Relaxed structures: amorphous Si84Ba6Al5B5 oxynitride with 80% N

A learned potential made each cell by melting and quenching, and DFT then relaxed it at 0 K.

A cell of the glass, with its volume free (Al2B2Ba3N46O12Si36), relaxed in r2SCAN+rVV10:
101
Lattice="10.7478 0 0 0 10.7478 0 0 0 10.7478" pbc="T T T"
N 5.954 4.944 0.029
Si 5.901 1.406 0.142
N 6.054 10.419 0.094
N 3.422 9.274 0.294
Si 1.81 9.915 0.256
N 6.68 7.839 0.505
N 1.373 0.709 0.785
O 7.212 2.149 0.77
O 10.405 4.294 0.813
Si 6.718 6.203 0.89
N 4.331 1.147 0.971
N 8.389 5.725 1.018
Si 4.625 10.15 1.112
Si 1.518 7.116 1.436
N 0.954 8.793 1.416
O 3.202 7.043 1.492
N 9.84 1.853 1.752
Si 8.122 1.916 2.125
Si 0.587 1.165 2.176
Si 10.03 3.487 2.181
Si 3.63 1.914 2.29
N 6.503 5.971 2.606
Si 8.032 5.21 2.662
N 8.352 3.537 2.798
N 7.382 0.67 2.909
N 2.035 2.018 2.911
N 1.111 6.41 2.93
N 4.938 9.931 2.873
Ba 7.887 8.843 2.985
Si 0.758 9.247 3.087
O 0.088 10.738 3.172
N 4.964 2.308 3.252
Si 5.87 0.711 3.591
N 0.08 3.654 3.661
N 3.066 4.369 3.805
Si 3.862 8.895 3.898
N 2.257 9.533 3.857
Si 2.473 6.021 3.984
N 10.394 8.34 4.035
Si 1.669 3.324 4.066
N 8.994 5.661 4.094
Al 5.558 6.248 4.118
N 3.885 7.126 4.096
Si 10.628 6.602 4.382
Si 4.449 3.508 4.469
Al 9.375 3.772 4.9
O 6.827 7.165 5.045
N 5.413 4.713 5.219
N 6.156 0.524 5.287
N 1.274 5.902 5.306
O 3.928 2.289 5.419
O 8.445 2.341 5.475
N 4.035 9.516 5.517
Si 8.192 6.39 5.557
Si 2.299 9.913 5.575
N 1.556 3.184 5.816
Si 10.166 8.649 5.814
N 9.649 7.056 6.01
Si 7.193 1.608 6.178
N 1.047 8.978 6.25
Si 5.234 10.323 6.399
Si 2.731 2.18 6.486
Si 0.984 4.69 6.543
N 9.131 9.758 6.466
N 2.168 0.572 6.598
N 10.077 4.235 6.696
Si 6.179 4.398 6.759
N 7.696 5.264 6.777
N 6.157 2.707 6.924
Ba 4.44 7.147 7.037
O 6.334 9.221 6.99
Si 7.82 9.82 7.435
O 7.615 0.722 7.53
B 1.547 8.472 7.503
Ba 10.354 1.391 7.587
N 4.573 0.385 7.792
N 3.393 2.766 7.934
Si 9.041 4.89 7.913
N 2.818 8.879 7.973
Si 4.964 2.07 8.063
N 1.695 5.011 8.115
O 0.73 7.548 8.071
Si 2.89 10.536 8.098
N 5.559 4.778 8.319
Si 2.359 3.64 9.031
Si 0.854 6.281 9.041
O 7.859 9.286 9.027
N 9.971 5.749 9.182
N 8.282 4.031 9.313
N 1.788 0.061 9.406
N 5.764 2.368 9.535
Si 6.586 3.913 9.535
N 1.243 2.573 9.643
N 4.378 6.953 9.593
Si 4.653 5.336 9.711
O 3.396 4.35 10.091
B 1.472 1.305 10.164
Si 6.849 9.074 10.257
Si 9.274 4.94 10.521
N 1.608 6.843 10.469
Si 3.289 7.538 10.645

A cell of the glass, with its volume free (Al2B2Ba2N46O11Si36), relaxed in r2SCAN+rVV10:
99
Lattice="10.5876 0 0 0 10.5876 0 0 0 10.5876" pbc="T T T"
Si 5.644 6.804 0.008
Si 0.438 7.731 0.107
N 1.568 3.844 0.368
N 0.565 5.957 0.378
N 9.599 8.516 0.36
Al 2.18 2.182 0.624
O 4.979 1.384 0.778
N 9.282 1.775 0.975
B 1.656 5.106 1.067
N 1.742 7.991 1.213
Si 3.318 8.597 1.168
O 3.329 10.22 1.265
Si 10.457 0.606 1.405
Si 7.652 2.179 1.397
Si 6.061 4.876 1.491
N 6.462 6.582 1.467
N 7.455 3.855 1.827
Si 9.087 8.902 1.849
N 1.233 1.356 1.925
Si 4.299 0.668 2.096
N 7.398 9.361 2.08
N 2.351 5.307 2.315
Si 7.149 7.672 2.593
Si 2.088 7.015 2.659
N 8.843 7.424 2.739
N 3.626 7.867 2.719
N 9.985 10.178 2.703
N 5.22 4.23 2.814
Ba 10.002 4.394 2.812
N 7.007 1.616 2.9
N 3.489 1.948 2.892
N 5.123 10.233 3.199
Si 6.828 10.495 3.24
Al 3.512 3.941 3.3
Si 1.931 1.382 3.421
Si 6.646 3.427 3.4
Si 4.721 8.623 3.737
O 6.114 7.757 3.86
O 1.281 2.755 4.033
N 0.912 7.047 3.968
Si 9.665 7.263 4.214
Si 10.385 10.233 4.411
N 1.485 0.176 4.676
N 9.004 5.876 4.785
O 7.188 10.163 4.837
N 7.085 3.811 4.953
N 9.641 8.799 4.979
N 3.381 3.793 5.212
O 4.086 8.787 5.196
Si 1.734 3.281 5.506
Si 1.296 6.329 5.491
N 0.841 4.716 5.616
N 9.414 0.545 5.701
Si 7.936 5.087 5.754
Si 8.443 9.652 5.866
Ba 5.864 1.597 6.095
N 2.941 6.367 6.101
Si 2.154 0.018 6.359
Si 3.459 7.97 6.443
Si 3.532 4.791 6.629
O 0.3 7.036 6.576
N 0.626 2.527 6.674
N 3.321 1.107 6.837
N 7.1 6.394 6.757
N 2.178 8.945 6.848
Si 10.213 1.185 7.032
Si 10.573 4.128 6.971
N 8.881 4.233 7.026
N 7.989 9.103 7.35
Si 5.676 6.618 7.601
N 4.658 8.021 7.611
O 2.826 3.687 7.666
N 4.807 5.163 7.72
N 0.814 10.515 7.672
Si 7.898 7.553 7.896
B 1.213 9.016 7.906
Si 0.113 6.684 8.146
Si 3.221 2.16 8.172
N 0.632 5.043 8.325
Si 8.523 4.819 8.597
N 9.041 6.518 8.624
N 9.754 1.442 8.685
O 6.997 4.329 8.819
N 4.866 2.51 8.865
N 0.884 8.012 8.926
Si 5.396 4.196 9.041
N 6.441 7.428 9.111
Si 5.198 8.769 9.074
Si 0.739 0.782 9.194
O 5.481 10.394 9.176
N 2.212 1.6 9.449
N 9.343 3.919 9.835
Si 5.664 1.324 9.885
Si 8.903 2.243 9.906
Si 0.369 4.575 9.951
N 7.218 1.887 10.275
N 5.225 5.081 10.526
N 4.482 8.121 10.528
O 0.439 0.013 10.555

A cell of the glass, with its volume free (Al2B2Ba3N46O12Si36), relaxed in r2SCAN+rVV10:
101
Lattice="10.6566 0 0 0 10.6566 0 0 0 10.6566" pbc="T T T"
N 2.96 2.288 0.15
Si 1.437 1.1 0.275
Si 8.756 3.928 0.276
O 4.677 8.316 0.727
Si 4.864 9.96 0.868
Si 5.843 5.192 0.978
O 4.629 4.089 1.134
N 7.318 4.347 1.119
N 7.705 8.23 1.065
Si 3.37 3.189 1.592
N 2.549 6.957 1.642
Si 7.793 0.327 1.681
N 9.512 3.299 1.717
N 6.1 10.61 1.751
N 1.425 1.319 1.948
N 3.459 9.99 1.868
Si 3.574 8.227 1.988
Si 7.97 3.394 2.439
N 2.092 4.116 2.358
N 5.797 5.971 2.55
Si 8.325 8.426 2.535
Si 2.766 0.651 2.638
N 7.298 1.837 2.603
Si 2.029 5.771 2.647
Al 0.341 2.668 2.652
N 4.038 1.956 2.801
Si 5.723 1.151 2.948
O 9.509 7.309 2.89
N 8.79 10.096 2.86
Si 5.78 7.301 3.62
N 4.339 8.22 3.551
O 7.145 8.195 3.698
N 7.794 4.307 3.924
Si 6.194 4.967 3.944
O 10.579 4.095 4.004
N 0.075 1.287 4.096
N 1.337 6.512 4.051
N 2.642 0.054 4.225
Si 10.408 7.274 4.215
Si 9.704 10.589 4.244
O 5.113 3.846 4.254
Si 4.126 9.762 4.337
N 5.487 0.231 4.376
N 10.581 8.919 4.748
Al 3.896 2.711 4.773
Si 9.156 4.559 4.875
Si 1.471 1.029 5.046
N 6.055 6.288 5.045
N 2.034 2.675 5.304
N 9.569 6.198 5.431
Si 0.674 3.666 5.458
O 3.55 5.72 5.549
Si 2.071 6.303 5.614
N 8.955 0.391 5.806
N 4.286 9.547 5.986
Si 5.252 0.376 6.143
N 9.669 3.362 6.122
Si 0.926 9.066 6.174
N 4.706 1.978 6.255
Si 5.015 5.88 6.329
N 1.014 5.146 6.371
N 2.161 7.849 6.444
Ba 7.584 8.425 6.361
N 1.09 0.12 6.458
B 10.446 5.964 6.638
Si 8.682 1.983 6.663
O 7.241 2.654 6.887
Si 3.777 8.377 7.048
Si 10.107 0.061 7.116
Si 5.67 2.897 7.314
N 5.277 4.56 7.296
N 6.2 0.005 7.472
N 4.943 7.159 7.468
N 10.381 9.066 7.459
N 10.305 6.583 7.929
N 9.39 1.228 8.077
N 7.519 6.286 8.24
B 10.025 8.008 8.294
O 3.106 1.233 8.477
N 3.795 9.139 8.537
Ba 1.245 3.322 8.558
Si 5.503 9.868 8.738
Si 6.155 6.979 8.905
N 5.229 2.925 9.044
Si 4.694 4.616 8.97
O 3.117 4.915 9.058
Si 8.938 6.333 9.055
Si 2.961 10.414 9.216
N 6.552 8.658 9.324
N 9.292 8.026 9.511
Si 4.142 1.84 9.673
Si 9.262 1.386 9.803
Ba 2.069 7.196 9.754
O 8.363 2.764 9.87
N 4.716 0.189 10.036
N 5.477 5.814 10.031
O 9.466 5.165 10.102
N 0.127 1.841 10.279
Si 8.048 8.973 10.312
N 1.746 10.205 10.26
N 8.38 0.086 10.651

A cell of the glass, with its volume free (Al2B3Ba2N47O11Si36), relaxed in r2SCAN+rVV10:
101
Lattice="10.5569 0 0 0 10.5569 0 0 0 10.5569" pbc="T T T"
N 5.034 0.96 0.043
N 9.251 2.44 0.058
Si 7.734 3.221 0.121
B 4.805 7.884 0.088
Si 2.544 3.117 0.231
Ba 2.387 9.856 0.159
Si 8.955 6.158 0.339
N 7.939 4.853 0.79
N 2.588 1.736 1.112
O 2.185 4.581 1.057
N 4.202 7.9 1.337
Si 9.829 8.974 1.255
Si 4.19 1.21 1.448
O 8.907 10.261 1.409
Al 8.913 1.411 1.484
N 9.137 7.442 1.519
N 7.354 2.527 1.678
Si 8.036 4.296 2.466
Ba 4.326 5.319 2.489
O 9.639 3.913 2.641
N 0.599 9.244 2.618
N 3.902 10.322 2.563
Si 4.237 8.64 2.821
N 4.702 2.109 2.919
N 10.057 1.574 3.036
Si 6.403 2.277 3.102
B 10.478 3.025 3.22
O 8.101 5.774 3.232
Si 9.15 6.978 3.155
Si 0.523 0.18 3.605
N 0.201 6.582 3.66
N 3.038 7.657 3.669
Si 1.302 7.969 3.72
N 7.151 0.878 3.846
N 7.006 3.762 3.793
Si 3.721 0.885 3.861
N 5.626 8.737 3.972
N 0.954 3.575 4.059
N 8.373 8.142 4.09
N 1.994 0.966 4.195
Si 8.797 1.174 4.372
Si 0.46 5.216 4.741
Si 6.133 10.288 4.666
Si 6.841 7.881 4.822
N 9.822 10.429 4.822
Si 1.785 2.443 5.07
N 4.664 0.477 5.252
Si 7.938 3.969 5.266
N 4.392 5.828 5.265
Si 8.904 9.108 5.35
N 8.8 2.448 5.402
Si 3.047 7.133 5.4
N 1.513 8.385 5.382
N 3.288 3.009 5.636
N 1.88 5.683 5.594
N 9.628 4.725 5.662
O 6.826 6.61 5.73
N 7.271 9.561 5.844
Si 3.264 4.746 5.873
N 0.815 2.178 6.485
Si 9.928 3.15 6.477
O 9.557 8.131 6.474
N 6.941 4.015 6.628
Al 5.783 5.477 6.642
Si 0.582 8.403 6.739
Si 4.289 0.597 6.954
N 3.597 7.715 7.01
B 3.875 3.035 7.062
O 2.674 0.284 7.236
O 7.085 1.38 7.166
N 3.818 4.387 7.449
O 0.342 9.942 7.411
Si 1.176 0.853 7.505
Si 7.072 10.332 7.519
N 5.339 10.071 7.664
N 4.469 2.029 7.841
Si 7.48 2.859 7.789
O 6.46 7.994 7.942
Si 4.884 8.479 7.921
N 9.256 3.078 8.041
N 1.024 7.553 8.153
Si 2.752 7.309 8.49
N 8.325 10.056 8.54
N 5.698 5.71 8.59
Si 9.864 10.203 8.948
N 0.417 1.022 9.046
Si 4.225 4.949 9.015
Si 6.802 6.92 9.125
N 6.729 2.915 9.342
N 8.529 6.828 9.346
Si 10.247 7.384 9.294
Si 10.329 2.611 9.361
N 2.775 5.877 9.385
N 4.022 8.207 9.385
Si 5.11 2.239 9.529
N 1.214 3.513 9.649
N 4.126 3.592 10.093
N 10.361 8.961 10.119
Si 1.448 5.139 10.211
N 0.09 6.092 10.363
O 6.15 7.513 10.515

A cell of the glass, with its volume free (Al2B2Ba3N46O12Si36), relaxed in r2SCAN+rVV10:
101
Lattice="10.7214 0 0 0 10.7214 0 0 0 10.7214" pbc="T T T"
Ba 3.344 2.491 0.285
N 4.882 10.684 0.352
N 7.097 6.594 0.648
Si 7.312 8.253 0.625
O 8.924 8.458 0.55
N 7.223 1.076 0.87
N 0.917 8.176 1.228
N 10.654 3.775 1.35
N 7.805 4.358 1.346
Si 2.084 9.334 1.3
N 4.112 5.987 1.397
Si 9.084 3.221 1.479
Si 10.07 8.088 1.642
N 3.695 8.738 1.71
Si 8.069 5.944 1.878
Si 5.062 9.768 1.883
O 9.594 6.536 2.136
N 6.723 9.006 2.108
Si 7.572 1.108 2.491
Si 3.965 7.216 2.452
Ba 1.688 4.992 2.584
N 8.851 2.111 2.734
O 3.457 2.944 2.759
N 1.656 10.393 2.761
N 9.569 9.18 3.002
O 7.39 6.275 3.272
Si 0.04 10.361 3.441
N 4.66 10.556 3.381
O 2.687 7.078 3.596
Si 7.833 9.213 3.585
N 7.334 0.128 3.873
N 5.007 7.48 3.891
Si 3.008 10.637 3.91
O 5.668 2.074 4.158
Si 4.088 2.615 4.171
N 0.075 3.444 4.244
Si 9.691 2.184 4.265
Si 6.471 6.859 4.482
Si 5.79 0.48 4.57
N 10.33 0.665 4.608
Si 3.602 7.732 4.814
N 3.116 1.326 4.94
Ba 9.418 5.733 4.971
N 7.54 8.176 5.042
N 2.898 9.297 4.992
O 8.414 2.891 5.12
O 4.268 3.877 5.186
Si 1.019 3.688 5.547
N 1.449 5.253 5.552
N 6.518 5.637 5.568
Si 5.516 4.436 6.101
Si 1.765 9.275 6.21
N 5.803 0.165 6.283
N 0.765 7.948 6.318
N 3.434 7.103 6.408
Si 2.48 1.344 6.563
Si 1.818 6.483 6.565
N 1.301 2.522 6.691
Si 8.116 2.978 6.718
Si 7.663 8.086 6.896
O 8.386 1.42 7.13
N 6.492 3.355 7.1
N 1.869 10.565 7.193
Si 7.224 0.308 7.334
N 9.401 3.856 7.458
N 9.014 6.898 7.547
N 6.033 7.822 7.516
N 8.226 9.632 7.466
O 3.74 1.58 7.63
N 4.76 5.018 7.555
Si 4.672 6.686 7.574
Si 4.844 0.382 7.79
Si 10.619 7.61 7.86
Al 0.03 2.494 8.016
N 1.142 6.362 8.128
Si 6 4.314 8.508
Si 9.016 5.275 8.451
O 10.572 0.766 8.621
N 6.235 0.766 8.696
Si 9.396 10.186 8.685
N 10.619 8.995 8.811
N 4.226 9.793 8.75
Si 5.353 8.463 9.018
Al 1.251 10.266 8.962
N 7.468 4.973 9.106
N 1.012 3.342 9.349
Si 1.145 5.12 9.28
N 4.388 7.06 9.284
N 10.155 5.264 9.755
N 8.409 0.114 9.879
N 6.531 8.986 10.081
B 3.811 10.228 10.146
N 5.301 4.462 10.17
O 2.543 5.219 10.156
Si 6.577 0.033 10.254
Si 10.427 3.632 10.427
Si 4.083 5.816 10.467
N 2.386 10.256 10.485
B 8.442 1.299 10.621
N 9.104 2.52 10.572
Si 6.888 5.032 10.717

A cell of the glass, with its volume free (Al3B2Ba2N47O11Si36), relaxed in r2SCAN+rVV10:
101
Lattice="10.4616 0 0 0 10.4616 0 0 0 10.4616" pbc="T T T"
Si 7.221 1.777 0.08
Si 9.25 10.304 0.179
Si 2.34 7.755 0.269
N 5.241 9.22 0.304
Si 9.966 7.345 0.504
N 3.778 4.186 0.563
N 7.589 0.16 0.689
N 2.229 9.452 0.785
Al 3.83 0.002 0.897
N -0.001 0.886 0.993
Si 4.466 2.575 1.026
N 9.908 8.942 0.995
N 6.218 2.741 1.116
N 7.498 5.211 1.142
Si 9.883 2.5 1.163
N 0.43 3.849 1.164
Si 6.514 9.434 1.437
B 0.101 5.032 1.548
Si 6.511 6.582 1.522
N 2.623 6.748 1.636
Si 0.784 9.91 1.59
Si 3.67 5.424 1.798
N 10.212 6.334 1.919
Si 7.294 3.731 2.046
N 7.287 7.999 2.091
N 4.05 1.522 2.309
N 8.666 2.562 2.391
N 5.182 6.102 2.416
N 5.527 9.823 2.787
N 0.888 9.677 3.259
Si 5.227 0.941 3.379
Al 2.591 6.931 3.507
N 6.771 4.379 3.629
N 3.432 5.018 3.555
Si 8.468 1.409 3.688
Si 10.056 6.344 3.664
O 9.51 4.817 3.841
Si 7.611 8.358 3.776
N 8.438 9.887 3.784
N 6.702 1.604 3.851
Si 5.228 5.198 3.893
O 1.273 2.97 4.144
N 3.292 8.505 4.269
Si 4.888 9.144 4.273
Si 10.033 9.764 4.4
N 1.063 6.614 4.51
N 8.82 7.289 4.493
Si 8.192 4.283 4.622
Si 1.989 9.573 4.585
N 6.126 8.034 4.721
N 9.988 0.982 4.799
Al 2.435 4.053 4.817
N 4.841 0.296 4.973
N 8.43 2.693 5.092
Si 1.001 1.781 5.159
N 2.257 0.635 5.321
Si 6.914 1.838 5.505
N 3.728 2.926 5.588
N 0.609 9.051 5.637
N 5.2 5.439 5.651
Si 3.758 1.202 5.947
O 8.222 5.102 6.01
Si 8.647 6.657 6.146
Si 5.788 7.041 6.15
Si 0.915 7.422 6.078
O 7.848 0.755 6.397
Si 9.23 1.864 6.391
O 1.708 4.622 6.364
N 6.228 2.962 6.505
Si 4.808 3.873 6.459
N 0.438 2.269 6.786
O 7.32 7.233 6.859
N 10.059 6.903 7.071
O 2.151 7.543 7.153
N 4.835 7.726 7.272
N 4.011 0.78 7.548
Si 1.092 3.728 7.556
O 8.552 2.681 7.709
Si 3.506 7.149 8.038
Si 6.632 3.197 8.141
Ba 6.876 9.527 8.185
N 4.771 3.567 8.3
Ba 1.5 10.31 8.336
N 10.354 4.575 8.511
O 3.217 5.59 8.469
Si 4.664 1.7 8.732
O 2.187 3.293 8.725
Si 10.284 6.322 8.716
N 7.463 4.529 8.827
Si 8.985 3.665 8.948
N 6.42 1.718 9.012
O 9.349 10.228 9.045
Si 3.45 4.218 9.272
N 3.624 7.793 9.614
N 8.906 6.668 9.748
Si 7.404 5.799 9.945
N 0.882 7.165 9.87
N 3.957 1.52 10.236
B 4.99 7.958 10.162
N 8.776 2.611 10.279
N 6.064 6.874 10.288
